Relaxed structures from a DFT study of interstitial O near the interface of amorphous HfO2 on amorphous InGaZn4O7

They can include metastable forms and reference structures, such as a clean host or a free molecule. Learned potentials proposed many of the starting structures, and made any amorphous part.

A periodic cell (Ga22Hf80In22O315Zn88, charge +1, net moment 1 μB), relaxed in HSE06:
527
Lattice="11 11 0 -11 11 0 0 0 26.5684" pbc="T T T"
O -6.638 8.593 0.141
O 4.351 8.628 0.128
O -0.079 7.124 0.572
O -0.079 18.119 0.554
O 2.914 6.499 0.66
O 2.904 17.47 0.651
In 1.53 2.522 0.808
In 1.465 13.499 0.844
O -4.255 8.966 0.929
O 6.747 8.967 0.911
O -1.311 9.501 0.897
O -1.3 20.515 0.883
Zn 0.167 21.796 1.037
Zn -3.678 7.102 1.126
Zn 0.139 10.786 1.06
Zn -3.678 18.105 1.115
O -4.856 5.547 1.326
O -4.851 16.547 1.318
O 1.336 4.471 1.433
Zn -8.17 8.369 1.45
Zn 2.832 8.378 1.449
Zn -5.101 12.788 1.422
Zn 5.889 12.781 1.407
O 1.835 9.969 1.526
O -5.842 10.973 1.543
O 5.134 10.975 1.515
O 1.255 15.456 1.464
O -9.174 9.954 1.581
In -3.038 10.508 1.577
In 7.963 10.504 1.571
O -0.108 1.605 1.986
Zn 4.405 6.039 1.961
O -0.135 12.578 2.022
Zn 4.398 17.043 1.967
Zn -0.849 7.934 2.199
Zn -7.689 11.056 2.175
Zn 3.302 11.068 2.177
Zn -0.834 18.94 2.186
O -3.183 12.426 2.301
O 7.828 12.428 2.282
O -8.354 12.877 2.444
Zn -5.478 9.145 2.535
Zn 5.517 9.16 2.504
O 2.624 12.877 2.469
O -5.574 14.218 2.607
O 5.413 14.211 2.588
Ga -1.682 2.36 2.733
O -2.103 4.12 2.679
Zn -4.083 4.364 2.702
O -2.095 15.118 2.673
Zn -4.072 15.376 2.687
O -2.581 7.235 2.796
Ga -1.695 13.356 2.762
O -2.571 18.239 2.78
O -6.789 7.809 2.881
O 4.217 7.815 2.87
Zn 1.479 5.165 3.186
Zn 1.476 16.165 3.202
O 3.459 5.42 3.604
O -3.951 9.946 3.582
O 7.042 9.953 3.572
O 3.454 16.418 3.612
Zn 0.994 1.844 3.692
O 0.121 6.488 3.666
Zn 0.989 12.853 3.718
In -7.255 14.217 3.721
In 3.747 14.213 3.728
O 0.121 17.502 3.658
O -0.736 9.156 3.928
O -0.745 20.164 3.926
O -7.011 10.574 4.025
O 3.992 10.585 4.023
In -1.951 5.692 4.126
In -1.938 16.694 4.112
O 1.736 3.525 4.416
Zn -2.786 8.659 4.432
Zn 8.207 8.651 4.401
Zn -5.213 11.233 4.386
Zn 5.789 11.24 4.395
O 1.74 14.528 4.434
O -1.029 1.875 4.476
O -1.03 12.876 4.497
O -3.901 4.875 4.624
Ga 3.624 7.05 4.589
O 2.192 8.351 4.597
O -3.886 15.875 4.61
Ga 3.621 18.044 4.606
O 2.187 19.341 4.609
Zn -0.846 10.938 4.715
Zn 10.134 10.942 4.718
Ga 0.409 7.936 4.775
Ga 0.4 18.945 4.775
O -5.985 13.073 5.032
O 5.024 13.086 5.045
O -9.719 11.306 5.092
O 1.285 11.305 5.096
Ga -8.267 10.024 5.173
Ga 2.742 10.031 5.176
Zn -4.628 14.361 5.457
Zn 6.376 14.37 5.505
O -2.713 7.183 5.682
O -5.944 7.39 5.699
O 5.059 7.387 5.687
O -2.706 18.186 5.661
Zn 1.053 4.676 5.894
O -0.948 4.953 5.863
Zn 1.064 15.676 5.912
O -0.937 15.953 5.851
Zn -1.426 3.051 6.077
Zn -4.468 6.149 6.082
O -2.084 10.425 6.109
O 8.915 10.434 6.129
Zn -1.415 14.059 6.089
Zn -4.459 17.147 6.055
O 2.384 6.084 6.248
O 2.392 17.077 6.281
O -4.976 10.851 6.38
O 6.026 10.861 6.386
Ga 1.19 1.337 6.649
O 0.095 7.926 6.579
O 0.084 18.923 6.579
Zn 5.386 8.988 6.726
Ga 1.209 12.342 6.652
O -3.219 13.424 6.721
O 7.784 13.425 6.748
Zn -5.631 8.985 6.753
Zn -6.325 12.3 6.757
Zn 4.694 12.319 6.779
O 0.466 2.981 6.913
O -7.695 9.508 6.886
O 3.312 9.5 6.886
Ga -3.303 11.514 6.933
O 0.48 13.982 6.925
O -5.613 15.518 6.864
O 5.391 15.528 6.908
Ga 7.697 11.515 6.962
In -1.523 6.557 7.33
Zn -0.807 9.566 7.348
In -1.518 17.555 7.309
Zn 3.731 5.3 7.429
O -8.142 12.13 7.409
O 2.876 12.128 7.407
Zn -0.813 20.557 7.363
Zn 2.009 7.666 7.529
Zn 3.73 16.301 7.497
Zn 1.986 18.638 7.563
O 0.134 0.278 7.725
O 0.164 11.268 7.722
O -3.335 5.525 8.025
O -3.332 16.51 7.967
O 6.373 8.339 8.329
O -4.641 8.342 8.361
In -4.382 14.649 8.379
In 6.617 14.668 8.437
Ga -8.339 10.446 8.464
Ga 2.693 10.458 8.477
O -5.736 13.028 8.476
O 5.27 13.038 8.513
Zn 0.639 3.884 8.701
O -1.592 8.39 8.735
O -3.266 11.267 8.738
Zn 0.666 14.885 8.718
O -0.299 16.572 8.726
O 2.616 4.138 8.843
O -0.298 5.58 8.751
O 3.523 6.893 8.812
O 7.706 11.264 8.772
O -1.6 19.393 8.759
O 1.513 9.07 8.859
O 2.634 15.146 8.907
O 3.506 17.889 8.856
O 1.472 20.07 8.851
Zn -7.675 13.346 9.177
Zn 3.351 13.357 9.218
Zn 4.661 8.358 9.409
Ga 0.248 0.912 9.454
Zn -6.352 8.346 9.463
Ga 0.296 11.91 9.45
In -4.231 6.466 9.637
O -6.799 10.243 9.587
O 4.233 10.251 9.597
Zn -5.251 11.542 9.592
Zn 5.777 11.547 9.626
In -4.232 17.455 9.565
O -0.284 2.591 9.825
In -3.281 9.347 9.781
In 7.721 9.352 9.809
O -8.954 11.752 9.829
O 2.094 11.769 9.84
O -0.27 13.578 9.809
O -5.628 15.906 9.995
O 5.381 15.906 10.048
In -0.054 8.916 10.251
In -0.066 19.943 10.29
In 3.313 5.489 10.362
O -0.826 10.854 10.385
O 10.12 10.883 10.422
Zn -2.721 12.343 10.42
O -3.612 14.113 10.366
O 7.405 14.126 10.429
Ga -0.693 5.923 10.487
Zn 8.283 12.351 10.494
In 3.328 16.512 10.455
Ga -0.712 16.92 10.455
O 6.104 7.994 10.81
O -2.538 6.13 10.9
O -4.939 7.997 10.864
O -2.563 17.112 10.86
O -6.924 13.079 10.991
O 0.546 7.139 11.087
O -4.089 10.97 11.053
O 6.925 10.996 11.126
O 4.108 13.095 11.052
O 0.512 18.132 11.075
Zn -5.422 14.321 11.275
Zn 5.599 14.361 11.366
O -2.057 8.878 11.47
In -7.666 10.97 11.489
In 3.389 10.982 11.541
O -2.057 19.868 11.505
Zn -2.57 15.257 11.608
Zn -2.55 4.286 11.657
O -0.541 4.569 11.742
O -0.573 15.548 11.7
Zn -0.213 2.64 11.773
Zn -0.202 13.623 11.765
O -9.408 9.814 11.943
O 2.341 4.567 12.024
O 3.75 6.907 12.013
O 1.666 9.827 11.973
O 2.324 15.603 12.076
O 3.704 17.934 12.051
Zn 2.074 7.972 12.19
Zn -1.503 10.607 12.234
Zn 2.038 18.953 12.177
Zn 9.429 10.596 12.298
O -1.884 12.582 12.269
O 9.132 12.59 12.363
Zn -8.222 13.678 12.435
Zn 2.765 13.667 12.387
Ga 5.223 7.959 12.487
Zn -2.694 18.361 12.526
Zn -2.669 7.418 12.563
Ga -5.835 7.944 12.578
O -6.287 9.75 12.614
O 4.765 9.722 12.59
Zn -4.56 10.706 12.894
O 1.036 1.9 13.018
Zn 6.409 10.819 12.993
O 1.056 12.823 12.96
Zn 0.609 5.443 13.114
O -5.897 14.94 13.087
Zn 0.566 16.427 13.066
O 5.181 15.023 13.178
Zn 3.616 5.285 13.332
O -4.434 7.046 13.407
O 6.52 7.004 13.397
O -7.344 11.986 13.362
O 3.827 11.925 13.46
O -2.85 15.064 13.527
O -2.778 4.145 13.583
Zn 3.489 16.087 13.635
Zn -9.911 10.798 13.707
Zn 1.092 10.833 13.712
O -4.415 12.541 13.712
O 1.46 7.115 13.8
Ga -2.706 13.24 13.832
O 1.388 18.093 13.78
O -1.44 6.722 13.921
O -0.771 9.965 13.887
O 6.652 12.647 13.863
Ga 8.374 13.323 13.935
O -1.463 17.64 13.863
Zn -4.48 5.121 13.967
Zn -4.557 16 13.981
O -0.798 20.955 13.961
O -3.801 9.578 14.291
O 7.227 9.582 14.29
Zn -0.177 8.128 14.356
O 2.973 14.179 14.384
Zn -0.26 19.069 14.372
Zn -6.913 10.206 14.585
Zn 4.087 10.259 14.619
Hf -6.16 13.121 14.56
O -0.08 15.229 14.609
O 2.933 3.092 14.744
O -0.022 4.363 14.679
O -6.46 8.155 14.712
Hf 4.859 13.279 14.666
O 4.544 8.248 14.809
O -8.772 9.655 14.859
O 2.218 9.664 14.938
Hf 0.901 2.56 15.018
Hf 1.153 13.672 14.974
O -1.384 1.861 15.246
O 3.299 5.713 15.157
O -1.702 12.524 15.192
Hf -1.746 16.219 15.306
Hf -1.708 5.303 15.359
Hf -2.231 10.333 15.388
O 3.089 16.726 15.443
Hf 2.585 18.686 15.421
Hf 2.642 7.648 15.505
Hf 6.539 7.847 15.473
Hf -4.486 7.869 15.53
Hf 8.792 10.201 15.485
O -3.746 5.939 15.619
O -9.991 11.707 15.578
O 1.02 11.83 15.57
O -3.766 16.873 15.562
O -6.224 11.627 15.94
O -5.741 14.672 15.852
O 4.804 11.767 16.02
O 5.086 14.796 16.059
O -2.483 19.299 16.125
O 0.688 7.918 16.187
O -2.533 8.383 16.157
O -2.845 14.758 16.221
O 0.656 18.922 16.174
O -2.832 3.84 16.267
Hf 3.36 4.239 16.502
O 7.669 11.571 16.475
O -0.708 9.993 16.614
O -3.472 11.451 16.559
O 1.625 3.227 16.847
O 1.811 14.302 16.804
O -0.728 20.956 16.798
Hf -9.658 10.225 16.934
Hf 1.346 10.25 16.87
O -5.642 6.58 17.033
O 5.466 6.703 17.006
O -5.132 9.105 17.039
O 6.036 9.267 16.959
Hf 3.351 15.636 17.146
O -1.245 16.985 17.066
O -1.206 6.055 17.159
O -8.064 8.772 17.162
O 2.996 8.806 17.228
Hf -2.32 13.088 17.231
Hf 8.779 13.171 17.251
Hf -4.454 15.752 17.34
Hf -4.437 4.756 17.371
O 2.574 6.172 17.419
Hf -0.902 8.052 17.465
Hf 5.927 11.253 17.637
Hf -0.81 18.928 17.575
Hf -5.179 11.075 17.66
O -0.798 14.48 18.05
Hf 4.71 8.201 18.097
O -9.122 11.702 18.13
O 1.916 11.7 18.084
O -0.815 3.556 18.165
Hf -6.534 7.942 18.199
O -6.387 15.276 18.203
O -0.874 1.056 18.35
O -0.9 12.012 18.297
O 7.185 13.839 18.294
O -3.823 13.903 18.319
O 2.927 17.246 18.327
Hf 0.868 13.293 18.506
O 4.847 15.291 18.521
Hf 0.838 2.319 18.6
O 2.979 6.511 18.603
O 0.414 9.302 18.616
O -3.371 16.79 18.711
O 0.521 20.214 18.722
O -3.356 5.84 18.762
O 4.827 10.055 18.92
O -2.217 8.664 18.962
O -6.322 9.924 18.978
O -3.571 11.31 19.024
O 7.482 11.319 19.002
O -2.209 19.663 18.957
Hf -1.5 5.169 19.242
O -5.955 12.537 19.163
O 5.088 12.569 19.246
O 2.259 14.818 19.206
Hf -1.486 16.083 19.154
O 0.113 17.616 19.159
O 2.125 3.844 19.376
O 0.26 6.748 19.395
Hf -1.713 10.634 19.592
Hf 9.298 10.635 19.604
O 5.587 7.51 19.837
O -5.41 7.449 19.861
Hf -6.891 14.329 19.974
Hf 4.128 14.273 20.108
Hf 1.759 16.69 20.058
Hf -3.387 7.724 20.322
Hf 7.643 7.72 20.325
Hf -3.855 13.032 20.319
Hf 7.127 13.025 20.304
O -2.457 3.658 20.397
Hf 1.618 5.549 20.401
Hf 1.034 8.751 20.404
O -2.398 14.619 20.388
Hf -6.678 11.07 20.547
O 0.588 12.972 20.505
O 0.465 2.06 20.593
O 2.386 10.276 20.584
Hf 4.337 11.017 20.566
O 2.678 18.585 20.646
Hf 1.131 19.948 20.56
O -8.63 10.481 20.666
O -0.119 15.645 20.75
O -0.232 4.692 20.901
O 2.575 7.48 20.919
O -2.08 12.131 20.86
O 8.879 12.143 20.884
O -2.088 17.38 20.924
O -2.116 6.428 21.005
O -0.182 10.303 21.045
O -5.172 14.498 21.025
O -7.711 12.809 21.083
O 5.832 14.431 21.148
O -0.206 21.419 21.071
O 3.276 12.673 21.169
O 3.485 15.998 21.199
O 3.473 4.923 21.306
O -2.727 9.537 21.299
O 8.287 9.535 21.296
O 6.119 11.545 21.449
O -4.907 11.578 21.449
Hf -1.017 13.732 21.56
Hf -1.163 2.775 21.653
Hf -6.364 7.415 21.691
Hf 4.641 7.381 21.702
Hf 1.535 11.697 21.836
O -6.336 9.479 21.867
O 4.702 9.454 21.857
Hf -9.452 11.926 21.891
O -0.069 7.917 22.076
O -0.113 18.964 22.055
O -4.351 8.011 22.192
O 6.678 7.98 22.178
O 1.329 16.926 22.309
Hf -0.85 16.872 22.445
O 1.311 5.781 22.485
O -5.303 5.905 22.649
Hf -0.932 5.947 22.616
O 5.69 5.895 22.651
Hf 6.576 10.035 22.71
Hf -4.477 10.066 22.714
O -3.252 13.52 22.655
O 7.817 13.578 22.718
O 1.606 3.043 22.909
Hf -1.151 9.829 22.863
Hf 9.883 9.895 22.893
O -0.202 12.143 22.934
Hf -4.524 15.071 22.943
O -9.511 9.664 22.952
O 1.517 9.706 23.007
O 1.661 14.238 22.955
Hf 6.456 15.087 23.004
O -0.197 1.107 23.069
Hf 2.867 15.672 23.138
Hf 2.843 4.473 23.231
O -0.775 14.924 23.199
O -0.792 3.942 23.312
O 3.593 7.388 23.426
Hf 1.56 7.667 23.425
O -2.779 16.498 23.43
O 3.504 18.274 23.364
O -2.813 5.477 23.502
Hf 1.455 18.663 23.483
O -2.76 10.846 23.579
O 8.249 10.911 23.568
O -6.411 14.427 23.621
O 4.544 14.499 23.643
O -2.142 8.171 23.745
O -8.422 11.843 23.687
O 2.326 11.966 23.765
O -2.209 19.312 23.819
Hf -3.961 7.101 24.117
Hf 7.077 7.088 24.114
O -5.307 11.58 24.249
O 5.682 11.622 24.244
O -0.047 6.726 24.525
O -4.971 8.91 24.514
O 6.041 8.919 24.503
Hf 0.475 13.462 24.491
O -0.109 17.721 24.492
Hf 0.368 2.496 24.566
Hf -3.282 12.498 24.642
Hf 7.671 12.502 24.671
O -0.309 9.704 24.77
O 2.37 16.701 24.848
O -0.236 20.68 24.777
O 2.462 5.659 24.858
Hf -9.172 10.434 24.926
Hf -6.926 12.821 24.869
Hf 3.999 12.878 24.854
Zn -1.924 15.146 24.892
Zn -1.97 4.146 25.001
Hf 1.78 10.415 24.989
O -3.871 14.571 24.951
O 7.096 14.571 25.003
O -1.507 13.088 25.101
O -1.558 2.104 25.223
O -5.458 6.12 25.259
O 5.573 6.13 25.269
O 2.071 8.395 25.271
O 2.138 19.447 25.258
O 2.338 2.926 25.453
Hf -7.155 7.155 25.477
Hf 3.884 7.165 25.481
O 2.331 13.917 25.571
Hf -1.169 8.1 25.664
O 3.609 11.017 25.747
O -0.081 15.107 25.729
Hf -1.193 19.109 25.663
O -0.088 4.138 25.802
O -7.378 11.02 25.831
O -2.851 7.037 25.918
O -2.837 17.989 25.917
O 0.832 0.896 26.015
O 0.787 11.878 26.046
Hf -5.475 10.164 26.106
Hf 5.511 10.188 26.067
O -3.76 11.398 26.323
O 7.222 11.395 26.332
Zn -5.119 15.402 26.263
Zn 5.827 15.398 26.292
Hf 1.069 5.673 26.397
O -5.946 13.617 26.403
O 5.021 13.6 26.389
Hf 1.027 16.624 26.411
